Relaxed structures: Cs2InF5

Biaxial strain was applied to Cs2InF5 in the (001) plane. Positive strain is tensile. Indices refer to the conventional cell of the ordered crystal (P4/mmm). The atoms and the rest of the lattice relaxed, so that the only stress is the imposed one.

Cs2InF5 (P4/mmm), relaxed in PBEsol (Quantum ESPRESSO):
{"group": "P4/mmm", "cell": {"a": 6.603, "c": 4.237}, "sites": [["Cs", "2e", 0, 0.5, 0.5], ["F", "1b", 0, 0, 0.5], ["F", "4j", 0.2198, 0.2198, 0], ["In", "1a", 0, 0, 0]]}

Cs2InF5 (P4/mmm), relaxed in GAM (VASP):
{"group": "P4/mmm", "cell": {"a": 6.806, "c": 4.307}, "sites": [["Cs", "2e", 0, 0.5, 0.5], ["F", "1b", 0, 0, 0.5], ["F", "4j", 0.2165, 0.2165, 0], ["In", "1a", 0, 0, 0]]}

Cs2InF5 (P4/mmm), -1.5% biaxial strain in the (001) plane, relaxed in HSE06 (VASP):
{"group": "P4/mmm", "cell": {"a": 6.663, "c": 4.281}, "sites": [["Cs", "2e", 0, 0.5, 0.5], ["F", "1b", 0, 0, 0.5], ["F", "4j", 0.2181, 0.2181, 0], ["In", "1a", 0, 0, 0]]}

Cs2InF5 (P4/mmm), -1.5% biaxial strain in the (001) plane, relaxed in PBEsol (Quantum ESPRESSO):
{"group": "P4/mmm", "cell": {"a": 6.504, "c": 4.255}, "sites": [["Cs", "2e", 0, 0.5, 0.5], ["F", "1b", 0, 0, 0.5], ["F", "4j", 0.2228, 0.2228, 0], ["In", "1a", 0, 0, 0]]}

Cs2InF5 (P4/mmm), -1.5% biaxial strain in the (001) plane, relaxed in r2SCAN (VASP):
{"group": "P4/mmm", "cell": {"a": 6.548, "c": 4.274}, "sites": [["Cs", "2e", 0, 0.5, 0.5], ["F", "1b", 0, 0, 0.5], ["F", "4j", 0.2222, 0.2222, 0], ["In", "1a", 0, 0, 0]]}

Cs2InF5 (P4/mmm), -1.5% biaxial strain in the (001) plane, relaxed in GAM (VASP):
{"group": "P4/mmm", "cell": {"a": 6.703, "c": 4.328}, "sites": [["Cs", "2e", 0, 0.5, 0.5], ["F", "1b", 0, 0, 0.5], ["F", "4j", 0.2194, 0.2194, 0], ["In", "1a", 0, 0, 0]]}

Cs2InF5 (P4/mmm), -0.75% biaxial strain in the (001) plane, relaxed in HSE06 (VASP):
{"group": "P4/mmm", "cell": {"a": 6.714, "c": 4.273}, "sites": [["Cs", "2e", 0, 0.5, 0.5], ["F", "1b", 0, 0, 0.5], ["F", "4j", 0.2166, 0.2166, 0], ["In", "1a", 0, 0, 0]]}

Cs2InF5 (P4/mmm), -0.75% biaxial strain in the (001) plane, relaxed in PBEsol (Quantum ESPRESSO):
{"group": "P4/mmm", "cell": {"a": 6.553, "c": 4.246}, "sites": [["Cs", "2e", 0, 0.5, 0.5], ["F", "1b", 0, 0, 0.5], ["F", "4j", 0.2213, 0.2213, 0], ["In", "1a", 0, 0, 0]]}

Cs2InF5 (P4/mmm), -0.75% biaxial strain in the (001) plane, relaxed in r2SCAN (VASP):
{"group": "P4/mmm", "cell": {"a": 6.598, "c": 4.263}, "sites": [["Cs", "2e", 0, 0.5, 0.5], ["F", "1b", 0, 0, 0.5], ["F", "4j", 0.2207, 0.2207, 0], ["In", "1a", 0, 0, 0]]}

Cs2InF5 (P4/mmm), -0.75% biaxial strain in the (001) plane, relaxed in GAM (VASP):
{"group": "P4/mmm", "cell": {"a": 6.754, "c": 4.317}, "sites": [["Cs", "2e", 0, 0.5, 0.5], ["F", "1b", 0, 0, 0.5], ["F", "4j", 0.218, 0.218, 0], ["In", "1a", 0, 0, 0]]}

Cs2InF5 (P4/mmm), +0.75% biaxial strain in the (001) plane, relaxed in HSE06 (VASP):
{"group": "P4/mmm", "cell": {"a": 6.816, "c": 4.254}, "sites": [["Cs", "2e", 0, 0.5, 0.5], ["F", "1b", 0, 0, 0.5], ["F", "4j", 0.2138, 0.2138, 0], ["In", "1a", 0, 0, 0]]}

Cs2InF5 (P4/mmm), +0.75% biaxial strain in the (001) plane, relaxed in PBEsol (Quantum ESPRESSO):
{"group": "P4/mmm", "cell": {"a": 6.652, "c": 4.229}, "sites": [["Cs", "2e", 0, 0.5, 0.5], ["F", "1b", 0, 0, 0.5], ["F", "4j", 0.2184, 0.2184, 0], ["In", "1a", 0, 0, 0]]}

Cs2InF5 (P4/mmm), +0.75% biaxial strain in the (001) plane, relaxed in r2SCAN (VASP):
{"group": "P4/mmm", "cell": {"a": 6.698, "c": 4.245}, "sites": [["Cs", "2e", 0, 0.5, 0.5], ["F", "1b", 0, 0, 0.5], ["F", "4j", 0.2178, 0.2178, 0], ["In", "1a", 0, 0, 0]]}

Cs2InF5 (P4/mmm), +0.75% biaxial strain in the (001) plane, relaxed in GAM (VASP):
{"group": "P4/mmm", "cell": {"a": 6.856, "c": 4.298}, "sites": [["Cs", "2e", 0, 0.5, 0.5], ["F", "1b", 0, 0, 0.5], ["F", "4j", 0.2151, 0.2151, 0], ["In", "1a", 0, 0, 0]]}

Cs2InF5 (P4/mmm), +1.5% biaxial strain in the (001) plane, relaxed in HSE06 (VASP):
{"group": "P4/mmm", "cell": {"a": 6.866, "c": 4.248}, "sites": [["Cs", "2e", 0, 0.5, 0.5], ["F", "1b", 0, 0, 0.5], ["F", "4j", 0.2124, 0.2124, 0], ["In", "1a", 0, 0, 0]]}

Cs2InF5 (P4/mmm), +1.5% biaxial strain in the (001) plane, relaxed in PBEsol (Quantum ESPRESSO):
{"group": "P4/mmm", "cell": {"a": 6.702, "c": 4.221}, "sites": [["Cs", "2e", 0, 0.5, 0.5], ["F", "1b", 0, 0, 0.5], ["F", "4j", 0.217, 0.217, 0], ["In", "1a", 0, 0, 0]]}

Cs2InF5 (P4/mmm), +1.5% biaxial strain in the (001) plane, relaxed in r2SCAN (VASP):
{"group": "P4/mmm", "cell": {"a": 6.748, "c": 4.237}, "sites": [["Cs", "2e", 0, 0.5, 0.5], ["F", "1b", 0, 0, 0.5], ["F", "4j", 0.2163, 0.2163, 0], ["In", "1a", 0, 0, 0]]}

Cs2InF5 (P4/mmm), +1.5% biaxial strain in the (001) plane, relaxed in GAM (VASP):
{"group": "P4/mmm", "cell": {"a": 6.908, "c": 4.29}, "sites": [["Cs", "2e", 0, 0.5, 0.5], ["F", "1b", 0, 0, 0.5], ["F", "4j", 0.2137, 0.2137, 0], ["In", "1a", 0, 0, 0]]}

Cs2InF5 (P4/mmm), +1.5% biaxial strain in the (001) plane, other dimensions held, relaxed in HSE06 (VASP):
{"group": "P4/mmm", "cell": {"a": 6.866, "c": 4.264}, "sites": [["Cs", "2e", 0, 0.5, 0.5], ["F", "1b", 0, 0, 0.5], ["F", "4j", 0.2124, 0.2124, 0], ["In", "1a", 0, 0, 0]]}

Cs2InF5 (P4/mmm), +1.5% biaxial strain in the (001) plane, other dimensions held, relaxed in PBEsol (Quantum ESPRESSO):
{"group": "P4/mmm", "cell": {"a": 6.702, "c": 4.237}, "sites": [["Cs", "2e", 0, 0.5, 0.5], ["F", "1b", 0, 0, 0.5], ["F", "4j", 0.2169, 0.2169, 0], ["In", "1a", 0, 0, 0]]}

Cs2InF5 (P4/mmm), +1.5% biaxial strain in the (001) plane, other dimensions held, relaxed in r2SCAN (VASP):
{"group": "P4/mmm", "cell": {"a": 6.748, "c": 4.254}, "sites": [["Cs", "2e", 0, 0.5, 0.5], ["F", "1b", 0, 0, 0.5], ["F", "4j", 0.2163, 0.2163, 0], ["In", "1a", 0, 0, 0]]}

Cs2InF5 (P4/mmm), +1.5% biaxial strain in the (001) plane, other dimensions held, relaxed in GAM (VASP):
{"group": "P4/mmm", "cell": {"a": 6.908, "c": 4.308}, "sites": [["Cs", "2e", 0, 0.5, 0.5], ["F", "1b", 0, 0, 0.5], ["F", "4j", 0.2137, 0.2137, 0], ["In", "1a", 0, 0, 0]]}
